Relaxed surfaces of Fe3Mn3P2B (P-62m)

Miller indices refer to the conventional cell with roughly a = 6.0 Å, c = 3.0 Å. A slab's termination, or an adsorbate's site, needn't be the most stable one. Unless it was free, the lattice is the bulk crystal's, which may come from another functional.

A (11-21) slab (5 B, 15 Fe, 15 Mn and 10 P atoms, net moment 77.8 μB), relaxed in r2SCAN with the first 15 atoms held:
45
Lattice="6.7711 0 0 -1.1911 6.6656 0 0 0 24.0623" pbc="T T F"
B 2.194 2.621 10.396
Fe 3.581 4.277 10.41
P 5.58 1.273 11.481
P 0.272 5.717 11.481
Mn 5.696 3.698 11.733
Mn 2.638 6.257 11.733
Fe 3.581 2.282 12.017
Fe 1.617 3.926 12.017
Mn 1.175 1.404 12.063
B 3.657 4.369 12.567
Fe 5.044 6.025 12.581
P 2.926 0.799 13.652
P 0.272 3.021 13.652
Mn 5.292 1.339 13.904
Mn 0.388 5.446 13.904
P 4.132 2.12 7.069
P 1.36 4.441 7.069
Mn 2.788 0.159 7.407
Mn -0.334 2.773 7.407
Mn 3.749 4.479 7.688
Fe 5.538 0.464 7.786
Fe -0.518 5.534 7.786
B 0.785 0.937 8.172
Fe 2.137 2.553 8.194
P 5.554 3.974 9.313
P 2.935 6.166 9.313
Mn 4.228 1.933 9.545
Mn 1.159 4.502 9.545
Fe 2.124 0.544 9.839
Fe 0.162 2.186 9.839
Mn 5.295 6.325 9.924
Fe 5.029 3.982 14.214
Fe 3.035 5.651 14.214
Mn 2.627 3.138 14.318
Fe 0.896 1.07 14.661
B 5.079 6.067 14.697
Mn 3.034 0.504 16.012
Mn -0.038 3.075 16.012
P 4.418 2.498 16.09
P 1.682 4.789 16.09
Fe 5.768 0.641 16.366
Mn 4.039 4.825 16.424
Fe -0.384 5.791 16.366
B 1.003 1.198 16.69
Fe 2.278 2.721 16.901

A (20-21) slab (6 B, 18 Fe, 18 Mn and 12 P atoms, net moment 93.2 μB), relaxed in r2SCAN with the first 20 atoms held:
54
Lattice="5.9952 0 0 2.9976 8.1597 0 0 0 25.7594" pbc="T T F"
Fe 4.516 0 10.609
Mn 7.842 5.677 11.145
P 2.998 3.529 11.276
Mn 2.302 1.214 11.61
B 5.995 1.214 11.61
Fe 6.735 3.243 11.623
Fe 3.737 7.345 11.597
P 5.995 7.059 11.944
Mn 4.844 4.911 12.075
Fe 4.516 2.428 12.611
Mn 7.842 8.105 13.148
P 2.998 5.957 13.279
Fe 0.739 1.613 13.599
Mn 2.302 3.642 13.613
B 5.995 3.642 13.613
Fe 6.735 5.671 13.626
P 2.998 1.327 13.946
Mn 4.844 7.339 14.077
Fe 4.516 4.856 14.614
Mn 4.844 2.374 15.151
Mn 1.796 0.697 7.245
P 5.97 6.757 7.208
Fe 3.685 2.598 7.624
P 5.964 2.134 7.713
Mn 5.332 4.481 7.66
Fe 3.698 6.519 7.681
B 3.058 4.494 7.801
Mn 4.742 0.073 8.055
Fe 7.554 5.771 8.532
Mn 1.755 3.23 9.05
P 2.981 1.114 9.287
Fe 0.729 0.81 9.601
Mn 5.334 6.949 9.626
B 2.989 6.955 9.636
Fe 3.758 4.949 9.666
P 6.037 4.639 9.949
Mn 4.846 2.491 10.021
P 6.031 0.232 15.265
Mn 2.348 6.079 15.596
B 5.969 6.062 15.589
Fe 6.753 8.07 15.585
Fe 6.72 4.052 15.658
P 2.998 3.762 15.926
Mn 1.806 1.64 16.067
Fe 4.566 7.306 16.763
Mn 4.747 4.805 17.194
B 3.129 0.362 17.502
Mn 5.344 0.374 17.545
Fe 3.698 2.289 17.548
P 5.932 2.708 17.538
Fe 6.7 6.487 17.516
Mn 1.834 4.117 18.039
P 2.954 6.27 18.034
Fe 1.604 1.346 18.482

A (10-11) slab (8 B, 24 Fe, 24 Mn and 16 P atoms, net moment 123.5 μB), relaxed in r2SCAN:
72
Lattice="5.9952 0 0 0 12.1429 0 0 0 25.0459" pbc="T T F"
Fe 4.546 0.045 7.328
Mn 4.864 2.511 7.526
Mn 1.912 8.486 7.593
P 5.934 4.601 7.93
Fe 3.696 5.107 7.925
P 2.964 10.63 7.864
Fe 0.747 11.096 7.968
B 0.065 0.848 8.522
Mn 2.364 0.82 8.476
Mn 5.316 6.866 8.539
B 3.04 6.925 8.662
P 2.939 3.139 8.778
P 5.971 9.163 8.824
Fe 0.745 2.77 9.184
Fe 3.759 8.835 9.217
Mn 1.74 5.249 9.429
Mn 4.814 11.242 9.545
Fe 4.523 1.65 9.847
Fe 1.516 7.749 9.922
Mn 4.809 4.163 10.101
Mn 1.855 10.244 10.12
Fe 0.762 0.548 10.512
Fe 3.743 6.619 10.562
P 3.014 0.143 10.744
P 0 6.228 10.757
Mn 2.316 2.449 11.146
B 5.991 2.454 11.192
B 3.002 8.524 11.232
Mn 5.308 8.525 11.195
P 2.98 4.741 11.599
P 0.002 10.812 11.63
Fe 0.744 4.363 11.823
Fe 3.748 10.431 11.882
Mn 4.847 0.742 12.213
Mn 1.831 6.815 12.23
Fe 4.514 3.263 12.508
Fe 1.517 9.335 12.538
Mn 4.829 5.783 12.816
Mn 1.849 11.856 12.833
Fe 0.75 2.167 13.164
Fe 3.741 8.235 13.223
P 3 1.786 13.416
P 5.977 7.857 13.447
B 0.004 4.074 13.814
Mn 2.311 4.072 13.851
B 2.994 10.143 13.853
Mn 5.313 10.149 13.9
P 0.016 0.312 14.302
P 2.998 6.37 14.289
Fe 0.745 5.979 14.484
Fe 3.76 12.05 14.534
Mn 4.853 2.354 14.926
Mn 1.811 8.435 14.945
Fe 4.514 4.848 15.124
Fe 1.525 10.948 15.199
Mn 1.816 1.356 15.501
Mn 4.738 7.348 15.617
Fe 0.761 3.762 15.829
Fe 3.742 9.828 15.861
P 2.973 3.435 16.221
P 5.937 9.459 16.268
B 0.043 5.673 16.384
Mn 2.318 5.732 16.507
B 3.063 11.75 16.524
Mn 5.362 11.778 16.57
Fe 3.745 1.501 17.078
Fe 0.698 7.491 17.121
P 2.936 7.997 17.116
P 5.962 1.968 17.182
Mn 4.909 4.112 17.453
Mn 1.866 10.087 17.52
Fe 1.548 0.41 17.718

A (30-31) slab (7 B, 21 Fe, 21 Mn and 14 P atoms, net moment 109.5 μB), relaxed in r2SCAN with the first 24 atoms held:
63
Lattice="5.9952 0 0 2.9976 10.7755 0 0 0 24.8956" pbc="T T F"
Fe 6.735 6.133 10.567
Mn 4.844 7.855 10.701
Mn 2.302 4.137 10.931
B 5.995 4.137 10.931
Mn 4.844 0.418 11.162
Fe 0.739 2.141 11.295
P 2.998 1.924 11.69
Fe 4.516 5.516 11.69
P 2.998 9.108 11.69
Fe 6.735 8.891 12.084
Mn 4.844 10.613 12.217
Mn 2.302 6.895 12.448
B 5.995 6.895 12.448
Mn 4.844 3.176 12.678
Fe 6.735 4.899 12.812
P 5.995 1.09 13.206
P 2.998 4.682 13.206
Fe 4.516 8.274 13.206
Fe 3.737 0.873 13.6
Mn 1.847 2.596 13.734
B 5.995 9.653 13.964
Mn 8.297 9.653 13.964
Mn 4.844 5.934 14.195
Fe 6.735 7.657 14.328
P 2.973 0.703 7.107
Fe 7.568 8.292 7.261
Fe 0.717 0.653 7.577
Mn 4.703 2.335 7.702
B 3.134 9.417 8.038
Mn 5.327 9.398 8.016
Mn 1.773 5.638 8.184
Fe 3.684 7.508 8.337
P 5.915 7.112 8.464
Fe 7.588 10.722 8.535
P 2.961 3.611 8.609
Fe 6.717 3.344 9.008
Mn 4.812 5.067 9.151
Mn 2.339 1.377 9.412
B 5.984 1.397 9.45
Mn 7.801 8.409 9.679
Fe 3.748 10.211 9.843
Fe 4.516 2.795 10.193
P 3.006 6.34 10.19
P 6.025 9.948 10.202
Fe 1.52 0.224 14.708
P 6.032 3.835 14.708
P 2.995 7.433 14.715
Fe 3.754 3.58 15.033
Mn 1.749 5.393 15.321
B 3.006 1.615 15.446
Mn 5.325 1.629 15.486
Mn 4.801 8.712 15.732
Fe 6.709 10.433 15.89
Fe 1.595 3.013 16.325
P 2.959 10.176 16.288
P 5.931 6.689 16.399
Fe 3.683 6.266 16.57
Mn 7.744 8.162 16.66
B 3.079 4.382 16.796
Mn 5.313 4.406 16.909
Mn 1.713 0.668 17.198
Fe 3.711 2.383 17.328
P 5.987 2.3 17.774
